Relaxed surfaces of Sr3Se2Sb2AlLi (R3m)

Miller indices refer to the conventional cell with roughly a = 4.5 Å, c = 44.7 Å. A slab's termination, or an adsorbate's site, needn't be the most stable one. Unless it was free, the lattice is the bulk crystal's, which may come from another functional.

A (10-17) slab (4 Al, 4 Li, 8 Sb, 8 Se and 12 Sr atoms), relaxed in r2SCAN+rVV10 with the first 16 atoms held:
36
Lattice="4.4873 0 0 -2.2437 17.4629 0 0 0 27.4151" pbc="T T F"
Sb 0 10.67 11.739
Sr 2.244 13.023 11.825
Se 0 15.273 11.974
Sr 2.244 17.402 12.195
Se 2.244 2.195 12.34
Sb 2.244 6.875 12.529
Sr 0 4.321 12.565
Al 0 8.474 13.073
Li 0 11.374 14.342
Sb 2.244 12.688 15.06
Sr 0 15.041 15.146
Se 2.244 17.291 15.295
Sr 2.244 1.957 15.517
Se 0 4.213 15.662
Sb 0 8.893 15.85
Sr 2.244 6.339 15.886
Li 0 7.136 7.646
Sb 2.244 8.564 8.172
Sr 0 11.011 8.518
Se 2.244 13.252 8.691
Sr 0 15.409 8.932
Se 0 0.18 9.076
Sr 2.244 2.314 9.267
Sb 0 4.852 9.267
Al 2.244 6.404 9.702
Li 2.244 9.283 10.883
Al 2.244 10.454 16.372
Li 2.244 13.576 17.641
Sr 2.244 17.172 18.422
Se 2.244 1.854 18.635
Sr 0 3.978 18.707
Sb 0 14.815 18.698
Se 2.244 6.19 19.001
Al 0 12.325 19.048
Sr 0 8.284 19.059
Sb 2.244 10.846 19.153

A (11-20) slab (5 Al, 5 Li, 10 Sb, 10 Se and 15 Sr atoms), relaxed in r2SCAN+rVV10:
45
Lattice="7.7723 0 0 2.5908 14.9242 0 0 0 24.3747" pbc="T T F"
Sb 2.69 9.231 7.27
Li 7.784 8.465 7.532
Sb 7.686 5.645 7.693
Se 2.551 1.764 7.829
Sr 5.358 11.358 7.758
Se 7.872 13.173 7.757
Sr 4.982 3.547 7.876
Sr 2.604 14.903 7.949
Al 2.239 6.897 8.143
Li 3.901 8.649 9.82
Sb 6.526 9.325 9.834
Sr 9.134 11.249 9.795
Sr 1.278 3.53 9.918
Al 6.536 6.715 9.882
Se 3.941 13.069 9.908
Sr 6.508 14.849 9.915
Se 6.448 1.816 9.951
Sb 3.885 5.741 10.01
Se 2.564 1.764 12.187
Sr 5.121 3.482 12.187
Sb 7.714 5.731 12.187
Al 2.526 6.786 12.187
Li 7.794 8.618 12.187
Sb 2.643 9.357 12.187
Sr 5.291 11.27 12.187
Se 7.854 13.089 12.187
Sr 2.61 14.825 12.187
Se 6.448 1.816 14.424
Sb 3.885 5.741 14.365
Sr 1.278 3.53 14.456
Al 6.536 6.715 14.492
Sb 6.526 9.325 14.541
Se 3.941 13.069 14.466
Sr 6.508 14.849 14.46
Li 3.901 8.649 14.555
Sr 9.134 11.249 14.579
Al 2.239 6.897 16.232
Sr 2.604 14.903 16.426
Se 2.551 1.764 16.546
Sr 4.982 3.547 16.498
Sr 5.358 11.358 16.616
Se 7.872 13.173 16.617
Sb 7.686 5.645 16.682
Li 7.784 8.465 16.843
Sb 2.69 9.231 17.105

A (1 0 -1 10) slab (4 Al, 4 Li, 8 Sb, 8 Se and 12 Sr atoms), relaxed in r2SCAN+rVV10 with the first 11 atoms held:
36
Lattice="4.4873 0 0 0 19.7619 0 0 0 26.9422" pbc="T T F"
Sr 2.244 7.687 11.378
Sb 0 5.353 11.688
Sb 2.244 1.745 13.105
Al 0 3.413 13.373
Sr 0 18.995 13.57
Se 2.244 16.862 13.706
Sr 0 14.614 13.942
Li 0 6.485 14.137
Se 2.244 12.477 14.081
Sr 0 10.234 14.313
Sb 2.244 7.9 14.623
Se 2.244 11.722 7.824
Sr 0 13.64 7.8
Li 0 1.186 8.239
Se 2.244 7.352 8.212
Sr 0 9.407 8.166
Sb 2.244 2.647 8.529
Sr 0 5.078 8.481
Sb 0 18.963 10.192
Al 2.244 0.82 10.445
Se 0 14.377 10.677
Sr 2.244 16.634 10.687
Sr 2.244 12.079 11.035
Li 2.244 3.836 11.094
Se 0 9.97 11.145
Sb 0 4.244 15.998
Al 2.244 5.875 16.306
Sr 2.244 1.773 16.419
Se 0 19.38 16.645
Sr 2.244 17.178 16.776
Se 0 15.051 16.987
Li 2.244 9.125 17.064
Sr 2.244 12.873 17.23
Sb 0 10.589 17.783
Al 0 8.126 18.535
Sb 2.244 6.662 18.887

A (10-14) slab (3 Al, 3 Li, 6 Sb, 6 Se and 9 Sr atoms), relaxed in r2SCAN+rVV10 with the first 11 atoms held:
27
Lattice="4.4873 0 0 0 15.7981 0 0 0 26.6773" pbc="T T F"
Sr 2.244 10.253 11.371
Al 0 5.544 11.635
Se 0 12.421 11.99
Sr 2.244 14.457 12.654
Se 0 0.834 13.27
Li 0 8.112 13.486
Sr 2.244 2.865 13.936
Sb 0 5.369 14.438
Sb 2.244 9.245 14.463
Sr 0 11.527 15.042
Al 2.244 6.818 15.306
Sr 0 9.47 7.758
Se 2.244 11.357 8.305
Sr 0 13.427 9.144
Se 2.244 15.483 9.641
Li 2.244 6.66 9.795
Sr 0 1.707 10.35
Sb 0 7.954 10.527
Sb 2.244 4.157 10.814
Se 2.244 13.683 15.572
Sr 0 15.658 16.222
Se 2.244 2.031 16.915
Li 2.244 9.553 17.182
Sr 0 4.044 17.48
Sb 2.244 6.543 18.048
Al 0 8.1 18.381
Sb 0 10.601 18.509
